Relaxed structures from a DFT study of these cases:
- Sn on Ga's site with added F near the interface of amorphous SiO2 on amorphous InGaZnO4 (model 2)
- Sn on Ga's site near the interface of amorphous SiO2 on amorphous InGaZnO4 (model 2)

They can include metastable forms and reference structures, such as a clean host or a free molecule. Learned potentials proposed many of the starting structures, and made any amorphous part.

A periodic cell (FGa19In20O150Si35SnZn20), relaxed in r2SCAN:
246
Lattice="11 0 0 0 11 0 0 0 26.7144" pbc="T T T"
In 10.976 8.997 0.048
O 6.973 1.428 0.141
In 8.408 5.778 0.111
O 3.507 9.012 0.149
Zn 9.008 1.114 0.21
O 7.24 3.934 0.543
Zn 10.701 3.474 0.607
O 6.706 6.896 0.737
O 6.78 9.469 0.894
Zn 5.89 0.164 1.002
O 9.725 10.502 0.978
Ga 2.53 10.485 1.083
Zn 2.645 7.524 1.239
O 9.711 7.749 1.262
Zn 2.326 2.542 1.692
O 3.958 6.219 1.702
O 4.207 0.016 1.785
O 9.518 2.353 1.769
O 1.405 9.154 1.793
O 0.994 4.053 1.995
O 1.598 0.828 2.113
O 9.072 5.285 2.102
In 8.473 9.185 2.248
Zn 10.695 6.501 2.332
Zn 10.541 0.696 2.427
In 7.891 3.394 2.582
In 5.723 6.636 2.589
O 3.502 3.299 2.947
O 1.476 6.802 2.907
In 2.848 5.23 3.212
O 6.59 1.947 3.338
O 7.471 7.602 3.439
Ga 4.544 10.223 3.453
O 8.933 10.758 3.538
O 6.742 5.027 3.625
Ga 1.56 8.564 3.617
O 3.468 8.746 3.699
O 6.348 10.128 3.709
In 0.079 3.611 3.799
Ga 8.478 5.944 3.85
Zn 4.804 2.372 3.972
Zn 1.915 0.776 4.165
O 0.199 1.639 4.25
Ga 7.337 0.601 4.411
O 9.148 4.02 4.389
O 4.423 6.254 4.449
O 10.063 6.687 4.414
O 3.828 0.605 4.461
O 0.872 10.017 4.589
Zn 10.113 0.111 5.12
O 1.568 4.621 5.074
Zn 6.858 8.616 5.11
Ga 5.76 5.128 5.317
Ga 3.647 7.739 5.432
O 1.688 7.782 5.49
O 8.622 1.289 5.61
O 4.592 3.631 5.55
O 5.007 8.994 5.926
Ga 2.802 3.619 6.132
In 0.206 6.325 6.133
O 6.705 6.68 6.08
O 6.179 0.833 6.163
O 8.253 9.464 6.167
O 2.485 1.791 6.411
In 9.075 3.18 6.387
O 7.084 4.151 6.373
Ga 1.027 9.459 6.446
In 4.255 0.036 6.481
O 10.983 10.981 6.929
Zn 6.224 2.557 7.079
O 9.53 5.251 7.134
O 3.752 6.878 7.074
O 2.633 9.851 7.242
Zn 7.915 0.285 7.268
O 10.963 3.01 7.328
Ga 0.931 1.456 7.427
Ga 7.653 5.647 7.406
Zn 5.518 7.686 7.458
O 10.8 8.296 7.457
Ga 8.945 8.661 7.632
O 2.851 4.151 7.886
O 8.11 2.164 8.083
F 5.676 5.641 8.174
O 1.026 6.117 8.203
Ga 2.911 5.975 8.386
O 8.121 7.185 8.452
O 4.363 0.511 8.561
Zn 10.995 4.491 8.579
Zn 3.332 2.447 8.757
O 5.398 2.845 8.762
O 8.353 9.995 8.819
O 1.643 1.507 9.146
O 5.414 8.68 9.06
In 3.526 9.633 9.146
Ga 0.635 7.866 9.237
O 7.526 4.678 9.356
O 2.529 7.771 9.627
Ga 8.52 2.864 9.75
Sn 5.538 4.461 9.908
Ga 8.813 6.075 9.917
O 3.897 5.655 9.987
O 0.512 9.65 10.005
Zn 9.807 10.612 9.988
O 9.86 1.568 10.212
O 9.777 4.388 10.19
O 10.308 7.176 10.275
In 7.014 8.892 10.34
In 5.23 1.209 10.365
Ga 0.595 2.056 10.543
O 4.047 2.969 10.759
O 1.171 3.783 10.96
O 3.532 10.647 11.038
O 7.269 2.236 11.053
Ga 3.643 7.112 11.223
O 7.884 7.064 11.207
O 6.133 10.609 11.341
O 8.737 9.751 11.529
Ga 2.848 3.987 11.688
In 1.582 10.165 11.719
O 5.856 4.795 11.863
O 5.297 7.87 11.883
Zn 10.725 4.711 11.969
O 0.905 1.126 12.091
In 9.671 7.988 12.272
O 2.716 8.349 12.333
In 7.712 0.488 12.355
O 2.94 5.752 12.382
Zn 6.915 3.404 12.72
In 6.711 6.45 12.84
In 4.423 9.694 12.767
O 10.799 6.353 12.887
Zn 1.473 7.108 13.264
O 0.33 9.11 13.31
O 2.778 3.371 13.428
O 6.227 1.814 13.491
O 8.118 4.745 13.525
O 10.415 3.498 13.643
O 9.007 0.762 13.84
O 2.454 10.587 13.788
In 1.05 2.127 13.872
O 8.185 7.62 13.865
O 5.591 10.466 14.248
In 3.49 5.093 14.334
O 5.312 6.252 14.472
Si 1.169 9.916 14.481
Si 9.219 4.122 14.58
Si 5.654 0.989 14.778
O 0.197 0.122 15.002
Si 9.555 0.034 15.138
O 2.195 6.536 15.141
O 4.211 1.561 15.268
O 8.325 3.064 15.432
Si 8.201 8.156 15.393
O 8.999 9.545 15.351
O 1.694 2.541 15.724
O 4.061 8.271 15.671
O 1.488 8.973 15.749
O 9.872 5.054 15.76
Si 5.333 7.272 15.766
O 6.64 8.179 15.857
O 6.646 1.165 16.064
Si 2.55 7.814 16.092
Si 3.21 2.438 16.157
O 3.926 4.01 16.195
O 9.236 0.838 16.496
Si 8.023 1.896 16.501
O 8.92 7.284 16.53
O 5.121 6.259 17.015
Si 9.426 5.868 17.092
Si 4.679 4.777 17.472
O 3.182 1.962 17.687
O 2.549 7.564 17.672
O 5.939 3.917 17.908
O 8.252 5.111 17.915
O 8.012 2.466 18.012
O 10.59 6.177 18.174
O 0.76 0.794 18.415
Si 7.433 3.869 18.539
O 3.634 4.852 18.674
Si 2.027 1.787 18.797
Si 2.581 7.939 19.245
O 1.401 3.203 19.263
O 9.883 9.778 19.254
O 3.001 9.472 19.511
Si 10.858 0.065 19.565
Si 10.863 6.556 19.735
O 1.134 7.544 19.823
O 2.895 1.105 19.987
O 7.404 3.897 20.149
O 3.652 7.052 20.051
Si 3.796 5.458 20.177
O 9.912 1.143 20.343
O 9.68 7.43 20.435
O 0.125 5.154 20.525
Si 9.287 8.996 20.596
O 0.958 10.539 20.648
Si 2.557 10.635 20.559
Si 1.257 3.995 20.67
O 5.259 5.228 20.74
O 7.692 9.058 20.945
O 2.652 4.74 21.054
Si 6.499 4.443 21.384
Si 9.379 0.596 21.785
O 0.979 2.858 21.785
O 9.812 9.985 21.829
O 7.757 0.543 21.881
O 3.182 10.527 22.014
O 5.879 3.222 22.241
Si 7.229 10.015 22.206
O 7.321 5.471 22.284
O 5.636 9.873 22.302
O 10.023 1.519 22.938
Si 4.407 10.61 23.039
Si 0.452 2.255 23.18
O 4.911 1.09 23.427
O 9.606 4.976 23.41
O 8.806 7.401 23.364
Si 8.254 5.877 23.538
Si 5.325 2.628 23.62
O 7.832 9.733 23.693
O 1.374 1.2 24.014
O 3.961 3.358 24.174
O 0.465 3.466 24.232
O 0.928 5.99 24.275
Si 8.858 8.668 24.373
O 3.891 9.902 24.385
Si 10.767 4.879 24.505
O 6.477 2.843 24.752
O 3.202 7.336 24.79
O 10.3 9.17 24.823
O 7.56 5.644 24.947
Si 2.047 6.358 25.385
O 5.569 8.29 25.445
Si 3.99 8.636 25.373
Si 1.202 1.243 25.642
Si 3.463 3.509 25.705
O 8.149 8.198 25.781
O 2.753 4.946 25.906
O 10.229 4.888 26.055
O 10.78 1.798 26.185
O 2.376 2.347 26.235
O 1.537 10.782 26.238
Si 6.371 2.899 26.374
Si 6.727 8.239 26.539
O 1.292 7.128 26.588
O 4.759 3.161 26.661

A periodic cell (FGa19In20O150Si35SnZn20, charge +1, net moment 1 μB), relaxed in r2SCAN:
246
Lattice="11 0 0 0 11 0 0 0 26.7144" pbc="T T T"
O 6.957 1.425 0.149
In 8.375 5.739 0.078
In 10.969 9.018 0.075
Zn 8.99 1.144 0.216
O 3.507 9.031 0.165
O 7.226 3.92 0.547
Zn 10.709 3.496 0.597
O 6.705 6.877 0.742
Zn 5.86 0.121 0.917
O 6.78 9.45 0.899
O 9.697 10.542 1.038
Ga 2.534 10.505 1.102
Zn 2.64 7.54 1.236
O 9.725 7.811 1.321
Zn 2.348 2.565 1.674
O 3.951 6.231 1.702
O 4.219 0.034 1.787
O 9.528 2.38 1.771
O 1.397 9.187 1.81
O 1.003 4.072 1.989
O 9.066 5.301 2.09
O 1.634 0.855 2.163
Zn 10.695 6.509 2.322
In 8.453 9.201 2.276
Zn 10.603 0.752 2.395
In 7.894 3.404 2.58
In 5.72 6.636 2.585
O 1.474 6.825 2.904
O 3.475 3.301 2.992
In 2.837 5.248 3.203
O 6.615 1.979 3.403
O 7.469 7.611 3.447
Ga 4.561 10.23 3.442
O 6.744 5.037 3.622
Ga 1.543 8.584 3.618
O 8.949 10.812 3.577
O 3.454 8.778 3.716
O 6.372 10.121 3.707
In 0.079 3.636 3.785
Ga 8.478 5.955 3.838
Zn 4.813 2.39 3.973
Zn 1.946 0.863 4.244
O 0.175 1.656 4.245
Ga 7.311 0.599 4.44
O 9.148 4.008 4.388
O 4.421 6.261 4.446
O 10.065 6.676 4.414
O 3.877 0.605 4.481
O 0.821 10.038 4.605
Zn 10.145 0.097 5.098
O 1.558 4.646 5.07
Zn 6.869 8.593 5.132
Ga 5.762 5.136 5.313
Ga 3.643 7.746 5.424
O 1.679 7.806 5.482
O 4.604 3.63 5.574
O 8.682 1.224 5.655
O 5.02 8.99 5.924
Ga 2.795 3.632 6.114
In 0.205 6.325 6.138
O 6.701 6.679 6.082
O 6.242 0.833 6.162
O 8.267 9.457 6.169
O 2.409 1.804 6.29
In 9.089 3.212 6.388
O 7.1 4.15 6.352
In 4.302 0.002 6.482
Ga 1.025 9.452 6.459
O 10.968 0.001 6.898
Zn 6.199 2.583 7.063
O 9.53 5.264 7.136
O 3.739 6.884 7.062
O 2.629 9.874 7.233
Zn 7.936 0.267 7.32
Ga 0.93 1.478 7.408
O 10.947 3.02 7.351
Ga 7.651 5.644 7.411
Zn 5.508 7.668 7.471
O 10.802 8.306 7.462
Ga 8.943 8.651 7.646
O 2.841 4.144 7.872
O 8.087 2.168 8.051
F 5.66 5.617 8.142
O 1.026 6.118 8.196
Ga 2.909 5.977 8.381
O 4.372 0.519 8.534
O 8.103 7.186 8.454
Zn 0.014 4.495 8.619
Zn 3.338 2.472 8.783
O 5.404 2.845 8.757
O 8.351 9.992 8.824
O 5.408 8.699 9.043
O 1.663 1.503 9.109
In 3.515 9.644 9.148
Ga 0.636 7.871 9.246
O 7.526 4.674 9.321
O 2.528 7.774 9.614
Ga 8.524 2.853 9.745
Sn 5.543 4.464 9.903
Ga 8.809 6.07 9.919
O 3.906 5.664 9.969
O 0.511 9.659 9.996
Zn 9.793 10.602 10.027
O 9.879 1.565 10.141
O 9.76 4.382 10.198
O 10.294 7.183 10.259
In 5.231 1.209 10.364
In 6.988 8.868 10.361
Ga 0.606 2.05 10.513
O 4.039 2.973 10.741
O 1.17 3.791 10.902
O 7.274 2.216 11.037
O 3.525 10.662 11.025
O 7.877 7.047 11.207
Ga 3.648 7.11 11.22
O 6.115 10.601 11.332
O 8.715 9.738 11.535
Ga 2.834 3.989 11.676
In 1.576 10.168 11.717
O 5.87 4.786 11.848
O 5.305 7.873 11.868
Zn 10.723 4.69 11.973
O 0.899 1.134 12.067
In 9.667 7.978 12.278
O 2.721 8.351 12.319
In 7.664 0.457 12.396
O 2.948 5.748 12.371
Zn 6.934 3.398 12.711
In 6.711 6.437 12.85
In 4.411 9.694 12.769
O 10.813 6.348 12.86
Zn 1.478 7.108 13.264
O 0.33 9.106 13.296
O 2.754 3.366 13.407
O 6.206 1.827 13.481
O 8.126 4.742 13.511
O 10.418 3.498 13.636
O 9.009 0.766 13.825
O 2.446 10.589 13.774
In 1.04 2.113 13.869
O 8.188 7.608 13.861
O 5.613 10.478 14.22
In 3.474 5.076 14.337
O 5.299 6.242 14.458
Si 1.164 9.912 14.474
Si 9.222 4.123 14.578
Si 5.645 0.998 14.775
O 0.191 0.121 14.987
Si 9.547 0.035 15.13
O 2.19 6.535 15.13
O 4.197 1.547 15.266
O 8.987 9.546 15.327
O 8.326 3.061 15.42
Si 8.198 8.152 15.389
O 1.688 2.538 15.715
O 4.057 8.268 15.652
O 1.484 8.97 15.738
O 9.868 5.06 15.754
Si 5.325 7.263 15.754
O 6.634 8.168 15.839
O 6.642 1.174 16.053
Si 2.547 7.812 16.086
Si 3.199 2.426 16.163
O 3.917 3.997 16.191
O 9.229 0.835 16.486
Si 8.021 1.899 16.497
O 8.923 7.291 16.527
O 5.108 6.25 17
Si 9.419 5.87 17.091
Si 4.67 4.77 17.469
O 3.166 1.948 17.69
O 2.547 7.567 17.664
O 5.93 3.91 17.903
O 8.235 5.115 17.898
O 8.012 2.47 18.005
O 10.576 6.172 18.18
O 0.746 0.792 18.428
Si 7.426 3.871 18.532
O 3.625 4.851 18.669
Si 2.016 1.78 18.809
Si 2.572 7.94 19.239
O 1.396 3.199 19.271
O 9.865 9.779 19.272
O 2.99 9.474 19.508
Si 10.846 0.062 19.58
Si 10.855 6.556 19.739
O 1.123 7.548 19.812
O 2.884 1.1 20
O 3.641 7.052 20.045
O 7.401 3.901 20.142
Si 3.79 5.46 20.172
O 9.903 1.139 20.365
O 9.675 7.428 20.45
O 0.125 5.157 20.532
Si 9.279 8.992 20.614
Si 2.545 10.627 20.565
Si 1.256 3.998 20.674
O 5.258 5.237 20.728
O 0.947 10.531 20.659
O 7.685 9.052 20.971
O 2.654 4.738 21.055
Si 6.501 4.461 21.372
Si 9.376 0.591 21.807
O 0.977 2.867 21.797
O 7.754 0.539 21.918
O 9.804 9.979 21.853
O 3.167 10.505 22.024
Si 7.221 10.01 22.227
O 5.884 3.252 22.251
O 7.333 5.5 22.255
O 5.629 9.879 22.323
O 10.024 1.516 22.959
Si 4.393 10.62 23.041
Si 0.451 2.259 23.186
O 4.878 1.113 23.404
O 9.599 4.96 23.408
O 8.844 7.394 23.389
Si 8.256 5.878 23.521
Si 5.309 2.643 23.611
O 7.811 9.711 23.72
O 1.374 1.205 24.029
O 3.95 3.378 24.178
O 0.468 3.468 24.249
O 0.914 6.004 24.282
Si 8.858 8.666 24.39
O 3.898 9.931 24.411
Si 10.762 4.882 24.499
O 6.454 2.832 24.758
O 3.184 7.36 24.805
O 7.535 5.631 24.919
O 10.28 9.213 24.865
Si 2.031 6.376 25.391
Si 3.985 8.653 25.382
O 5.561 8.289 25.461
Si 1.194 1.255 25.65
Si 3.45 3.529 25.704
O 8.157 8.163 25.798
O 2.739 4.964 25.915
O 10.218 4.899 26.052
O 10.769 1.802 26.203
O 2.364 2.364 26.248
O 1.521 10.802 26.274
Si 6.346 2.893 26.374
Si 6.729 8.217 26.541
O 1.276 7.144 26.6
O 4.74 3.171 26.671

A periodic cell (FGa19In20O150Si35SnZn20, charge +2), relaxed in r2SCAN:
246
Lattice="11 0 0 0 11 0 0 0 26.7144" pbc="T T T"
In 8.365 5.726 0.056
In 10.982 9.03 0.071
Zn 9.004 1.157 0.203
O 6.971 1.431 0.153
O 3.519 9.019 0.179
O 7.23 3.921 0.545
Zn 10.721 3.507 0.588
O 6.707 6.873 0.744
Zn 5.87 0.124 0.904
O 6.789 9.451 0.899
O 9.716 10.56 1.038
Ga 2.553 10.509 1.102
Zn 2.636 7.554 1.247
O 9.743 7.853 1.349
Zn 2.344 2.551 1.666
O 3.939 6.234 1.697
O 4.233 0.038 1.789
O 9.541 2.394 1.778
O 1.415 9.191 1.814
O 1.019 4.072 1.99
O 9.077 5.32 2.077
O 1.636 0.844 2.188
Zn 10.693 6.529 2.324
In 8.441 9.214 2.29
Zn 10.573 0.747 2.425
In 7.889 3.405 2.571
In 5.717 6.632 2.579
O 1.481 6.84 2.889
O 3.478 3.284 2.982
In 2.828 5.232 3.189
O 6.619 1.977 3.404
O 7.464 7.606 3.448
Ga 4.576 10.225 3.442
O 6.743 5.033 3.612
Ga 1.559 8.6 3.631
O 8.966 10.818 3.563
O 3.473 8.765 3.704
O 6.388 10.12 3.719
In 0.063 3.639 3.77
Ga 8.479 5.957 3.829
Zn 4.814 2.371 3.969
O 0.167 1.653 4.227
Zn 1.95 0.876 4.283
Ga 7.332 0.608 4.443
O 9.138 4.017 4.38
O 4.418 6.242 4.434
O 10.074 6.675 4.405
O 3.885 0.592 4.488
O 0.857 10.051 4.618
O 1.556 4.647 5.049
Zn 10.148 0.092 5.116
Zn 6.872 8.584 5.135
Ga 5.763 5.128 5.304
Ga 3.645 7.725 5.415
O 1.684 7.8 5.477
O 4.603 3.618 5.566
O 8.683 1.235 5.669
O 5.025 8.969 5.916
Ga 2.79 3.63 6.093
In 0.201 6.327 6.141
O 6.7 6.677 6.078
O 6.241 0.826 6.164
O 2.363 1.808 6.238
O 8.278 9.451 6.164
In 9.076 3.218 6.383
O 7.089 4.155 6.359
Ga 1.038 9.454 6.468
In 4.329 10.972 6.488
O 10.977 10.99 6.918
Zn 6.193 2.576 7.052
O 9.524 5.267 7.129
O 3.742 6.855 7.05
O 2.651 9.862 7.233
Zn 7.964 0.276 7.31
Ga 0.915 1.484 7.405
O 10.925 3.021 7.359
Ga 7.651 5.652 7.414
Zn 5.496 7.668 7.473
O 10.812 8.299 7.462
Ga 8.956 8.653 7.651
O 2.837 4.126 7.856
O 8.048 2.173 8.062
F 5.678 5.658 8.174
O 1.025 6.107 8.197
Ga 2.904 5.963 8.378
O 4.363 0.542 8.538
O 8.112 7.192 8.46
Zn 0.012 4.49 8.632
O 5.397 2.865 8.74
Zn 3.353 2.468 8.777
O 8.359 10.008 8.81
O 5.41 8.735 9.021
O 1.674 1.511 9.093
In 3.507 9.656 9.161
O 7.53 4.67 9.32
Ga 0.643 7.87 9.251
O 2.534 7.772 9.607
Ga 8.516 2.855 9.757
Sn 5.547 4.471 9.909
Ga 8.807 6.069 9.928
O 3.89 5.646 9.969
O 0.51 9.659 9.996
Zn 9.79 10.61 10.03
O 9.887 1.572 10.103
O 9.753 4.383 10.21
O 10.299 7.181 10.267
In 5.234 1.208 10.38
In 6.976 8.864 10.361
Ga 0.613 2.051 10.5
O 4.042 2.971 10.729
O 1.172 3.796 10.877
O 7.265 2.21 11.039
O 3.52 10.668 11.03
Ga 3.642 7.103 11.22
O 7.875 7.05 11.207
O 6.107 10.592 11.332
O 8.707 9.742 11.522
Ga 2.833 3.997 11.663
In 1.57 10.17 11.721
O 5.87 4.786 11.849
O 5.301 7.871 11.851
Zn 10.718 4.661 11.98
O 0.888 1.136 12.056
In 9.658 7.992 12.281
O 2.717 8.351 12.313
In 7.633 0.441 12.425
O 2.944 5.748 12.373
Zn 6.937 3.398 12.72
O 10.832 6.352 12.813
In 4.402 9.687 12.779
In 6.711 6.435 12.855
Zn 1.487 7.112 13.278
O 0.328 9.093 13.297
O 2.752 3.36 13.387
O 6.188 1.835 13.48
O 8.134 4.742 13.5
O 10.423 3.502 13.636
O 9.014 0.769 13.811
O 2.437 10.585 13.768
In 1.043 2.105 13.866
O 8.199 7.601 13.857
O 5.625 10.484 14.205
In 3.468 5.062 14.342
O 5.291 6.237 14.448
Si 1.158 9.908 14.476
Si 9.221 4.123 14.579
Si 5.636 1.002 14.778
O 0.187 0.121 14.978
Si 9.542 0.039 15.123
O 2.184 6.534 15.124
O 4.183 1.535 15.268
O 8.978 9.55 15.307
O 8.324 3.058 15.411
Si 8.198 8.152 15.386
O 4.053 8.264 15.637
O 1.687 2.549 15.705
O 9.864 5.07 15.746
Si 5.32 7.258 15.747
O 1.481 8.967 15.736
O 6.63 8.162 15.819
O 6.638 1.179 16.048
Si 2.546 7.811 16.088
Si 3.193 2.421 16.17
O 3.915 3.99 16.191
O 9.225 0.836 16.479
Si 8.018 1.901 16.496
O 8.927 7.3 16.525
O 5.102 6.245 16.99
Si 9.415 5.875 17.092
Si 4.666 4.767 17.471
O 3.151 1.94 17.693
O 2.551 7.568 17.663
O 5.927 3.905 17.899
O 8.224 5.117 17.884
O 8.014 2.473 18
O 10.568 6.17 18.184
O 0.735 0.789 18.439
Si 7.423 3.873 18.527
O 3.621 4.851 18.667
Si 2.007 1.776 18.82
Si 2.569 7.941 19.242
O 1.391 3.199 19.275
O 9.856 9.779 19.285
O 2.984 9.474 19.513
Si 10.839 0.06 19.594
Si 10.85 6.556 19.743
O 1.117 7.549 19.807
O 2.877 1.098 20.01
O 3.636 7.052 20.046
O 7.401 3.901 20.136
Si 3.786 5.46 20.172
O 9.897 1.137 20.382
O 0.122 5.158 20.537
O 9.671 7.425 20.458
Si 9.273 8.989 20.626
Si 2.539 10.624 20.574
Si 1.253 3.999 20.676
O 5.256 5.237 20.724
O 0.941 10.529 20.671
O 7.679 9.048 20.988
O 2.652 4.737 21.057
Si 6.5 4.463 21.363
Si 9.374 0.587 21.824
O 0.973 2.87 21.802
O 7.752 0.536 21.944
O 9.798 9.973 21.87
O 3.16 10.498 22.034
O 7.339 5.506 22.239
Si 7.216 10.008 22.241
O 5.889 3.259 22.253
O 5.624 9.877 22.343
O 10.029 1.51 22.976
Si 4.387 10.623 23.049
Si 0.453 2.258 23.189
O 4.867 1.119 23.408
O 9.601 4.955 23.407
O 8.857 7.389 23.397
Si 8.259 5.875 23.505
Si 5.309 2.647 23.607
O 7.802 9.699 23.738
O 1.384 1.209 24.035
O 3.955 3.388 24.184
O 0.472 3.467 24.258
O 0.916 6.008 24.289
Si 8.86 8.662 24.394
O 3.898 9.939 24.43
Si 10.766 4.882 24.495
O 6.456 2.828 24.758
O 3.189 7.359 24.816
O 7.524 5.625 24.899
O 10.279 9.222 24.87
Si 2.033 6.378 25.396
Si 3.994 8.652 25.384
O 5.571 8.291 25.465
Si 1.204 1.261 25.652
Si 3.457 3.536 25.708
O 8.171 8.143 25.809
O 2.736 4.966 25.929
O 10.217 4.905 26.051
O 10.783 1.808 26.214
O 2.373 2.366 26.261
O 1.532 10.809 26.285
Si 6.349 2.892 26.37
Si 6.738 8.215 26.543
O 1.278 7.153 26.607
O 4.746 3.175 26.678

A periodic cell (FGa19In20O150Si35SnZn20), relaxed in r2SCAN:
246
Lattice="11 0 0 0 11 0 0 0 26.7144" pbc="T T T"
O 6.974 1.439 0.141
In 8.4 5.793 0.124
O 3.489 9.024 0.147
In 10.97 9 0.065
Zn 9.008 1.113 0.226
O 7.224 3.947 0.547
Zn 10.691 3.479 0.595
O 6.702 6.918 0.768
O 6.77 9.486 0.923
Zn 5.895 0.197 1.039
O 9.719 10.499 0.995
Ga 2.523 10.49 1.102
Zn 2.641 7.53 1.244
O 9.691 7.748 1.269
Zn 2.319 2.519 1.69
O 3.942 6.215 1.7
O 4.208 0.01 1.802
O 9.514 2.366 1.778
O 1.41 9.146 1.81
O 0.996 4.044 1.975
O 1.602 0.818 2.148
O 9.066 5.285 2.105
In 8.453 9.164 2.277
Zn 10.542 0.678 2.437
Zn 10.681 6.532 2.369
In 7.856 3.385 2.579
In 5.697 6.631 2.612
O 3.516 3.29 2.907
O 1.467 6.804 2.945
In 2.82 5.204 3.187
O 6.568 1.909 3.317
O 7.438 7.585 3.501
Ga 4.531 10.205 3.465
O 8.917 10.736 3.546
O 6.714 5.02 3.639
Ga 1.614 8.561 3.638
In 0.024 3.578 3.741
O 3.507 8.7 3.706
Ga 8.464 5.921 3.845
O 6.327 10.099 3.776
Zn 4.779 2.341 3.969
O 0.135 1.61 4.226
Zn 1.897 0.803 4.263
Ga 7.323 0.581 4.415
O 9.116 4.009 4.37
O 10.037 6.707 4.41
O 3.835 0.577 4.492
O 4.404 6.219 4.451
O 0.901 9.985 4.618
O 1.499 4.607 5.023
Zn 10.084 0.074 5.133
Zn 6.814 8.591 5.181
Ga 5.706 5.091 5.35
O 4.497 3.615 5.514
Ga 3.678 7.642 5.5
O 8.594 1.259 5.618
O 1.761 7.761 5.565
O 4.964 8.929 5.997
Ga 2.713 3.568 6.075
In 0.216 6.332 6.11
O 6.152 0.862 6.191
O 6.577 6.642 6.237
O 8.226 9.482 6.175
O 2.319 1.753 6.268
O 7.075 4.156 6.324
In 9.011 3.154 6.36
In 4.296 0.001 6.51
Ga 1.06 9.47 6.469
O 10.955 10.95 6.924
O 9.582 5.245 7.048
Zn 6.138 2.594 7.146
O 3.868 6.621 7.122
Zn 7.837 0.282 7.292
Ga 7.747 5.667 7.344
O 2.642 9.929 7.3
Ga 0.873 1.443 7.435
O 10.775 2.905 7.457
O 10.84 8.32 7.456
Zn 5.473 7.658 7.629
Ga 9.01 8.745 7.627
O 2.408 4.053 7.823
O 7.952 2.161 8.07
O 1.011 6.182 8.245
O 5.028 3.545 8.332
Ga 2.851 5.798 8.367
O 8.219 7.247 8.391
O 4.386 0.754 8.6
Zn 0.06 4.469 8.555
Zn 3.308 2.525 8.764
O 8.37 10.024 8.844
O 5.47 9.083 8.896
O 1.604 1.477 9.144
O 7.506 4.802 9.091
In 3.522 9.79 9.192
Ga 0.657 7.891 9.252
F 5.702 6.495 9.401
O 2.584 7.892 9.641
Ga 8.458 2.921 9.673
Ga 8.808 6.125 9.849
Sn 5.593 4.478 9.949
O 0.438 9.67 10.037
O 3.58 5.439 10.071
Zn 9.726 10.668 10.091
O 9.685 4.42 10.166
O 9.744 1.629 10.255
O 10.347 7.154 10.302
In 6.985 8.872 10.269
In 5.175 1.206 10.529
Ga 0.523 2.061 10.505
O 6.885 2.684 10.733
O 4.048 2.939 10.683
O 1.112 3.79 10.911
O 3.522 10.713 11.109
Ga 3.564 7.126 11.172
O 7.88 7.073 11.179
O 6.158 10.603 11.353
Ga 2.848 4.127 11.496
O 8.697 9.697 11.59
In 1.532 10.171 11.723
O 5.228 7.912 11.844
Zn 10.677 4.747 11.914
O 5.726 4.869 11.923
O 0.851 1.127 12.06
In 9.679 7.957 12.257
O 2.652 8.38 12.337
O 2.86 5.838 12.407
Zn 6.895 3.435 12.635
In 7.535 0.025 12.782
In 6.679 6.497 12.802
In 4.334 9.656 12.821
O 10.766 6.341 12.934
O 2.838 3.406 13.254
Zn 1.452 7.091 13.295
O 0.297 9.152 13.328
O 6.246 1.839 13.441
O 8.098 4.748 13.491
O 10.406 3.521 13.599
In 1.103 2.235 13.749
O 2.465 10.591 13.814
O 9.009 0.748 13.89
O 8.136 7.679 13.854
O 5.712 10.519 14.17
In 3.527 5.083 14.254
Si 9.215 4.137 14.54
O 5.321 6.283 14.462
Si 1.164 9.924 14.497
Si 5.666 1.063 14.757
O 0.22 0.124 15.067
Si 9.591 0.043 15.199
O 4.2 1.556 15.219
O 2.233 6.506 15.151
O 8.345 3.071 15.413
Si 8.186 8.169 15.399
O 8.972 9.567 15.379
O 1.72 2.63 15.611
O 4.061 8.299 15.643
O 9.862 5.066 15.731
O 1.482 8.943 15.738
Si 5.329 7.29 15.759
O 6.628 8.208 15.876
O 6.645 1.218 16.044
Si 3.208 2.465 16.108
Si 2.558 7.8 16.083
O 3.965 4.008 16.155
O 9.231 0.851 16.541
Si 8.037 1.929 16.501
O 8.916 7.286 16.513
O 5.109 6.276 17.004
Si 9.429 5.87 17.072
Si 4.677 4.787 17.451
O 3.133 1.954 17.62
O 2.575 7.573 17.665
O 5.94 3.943 17.909
O 8.255 5.128 17.907
O 8.006 2.493 18.01
O 10.595 6.181 18.152
O 0.745 0.782 18.391
Si 7.432 3.895 18.543
O 3.621 4.848 18.644
Si 2.01 1.777 18.763
O 1.388 3.189 19.242
Si 2.589 7.934 19.241
O 9.882 9.767 19.248
O 3.014 9.463 19.517
Si 10.854 0.057 19.555
Si 10.865 6.552 19.716
O 1.135 7.541 19.803
O 2.904 1.099 19.933
O 3.649 7.035 20.045
O 7.413 3.918 20.152
Si 3.789 5.44 20.156
O 9.908 1.136 20.329
O 9.684 7.422 20.425
O 0.124 5.146 20.501
Si 2.565 10.643 20.543
Si 9.288 8.987 20.594
O 0.966 10.545 20.631
Si 1.248 3.98 20.652
O 5.251 5.206 20.718
O 7.694 9.046 20.948
O 2.647 4.718 21.029
Si 6.493 4.445 21.387
Si 9.376 0.591 21.773
O 0.971 2.848 21.771
O 9.817 9.983 21.819
O 7.753 0.535 21.862
O 3.192 10.57 21.999
O 5.879 3.216 22.237
Si 7.227 10.011 22.204
O 7.292 5.481 22.298
O 5.634 9.868 22.297
O 10.013 1.518 22.925
Si 4.409 10.613 23.037
Si 0.441 2.254 23.173
O 4.929 1.083 23.441
O 9.588 4.99 23.407
O 8.783 7.411 23.374
Si 8.234 5.887 23.549
Si 5.328 2.628 23.622
O 7.832 9.747 23.692
O 1.359 1.2 24.013
O 3.957 3.352 24.168
O 0.448 3.473 24.215
O 0.917 5.995 24.279
Si 8.845 8.677 24.387
O 3.876 9.892 24.368
Si 10.751 4.886 24.5
O 6.48 2.857 24.75
O 3.194 7.335 24.799
O 10.291 9.167 24.837
O 7.548 5.655 24.962
Si 2.037 6.358 25.391
Si 3.977 8.642 25.377
O 5.557 8.306 25.467
Si 1.191 1.242 25.642
Si 3.455 3.506 25.7
O 8.129 8.219 25.795
O 2.744 4.941 25.898
O 10.212 4.892 26.048
O 10.768 1.802 26.18
O 2.368 2.343 26.226
O 1.524 10.787 26.253
Si 6.366 2.907 26.372
O 1.284 7.124 26.598
Si 6.713 8.258 26.564
O 4.753 3.158 26.651
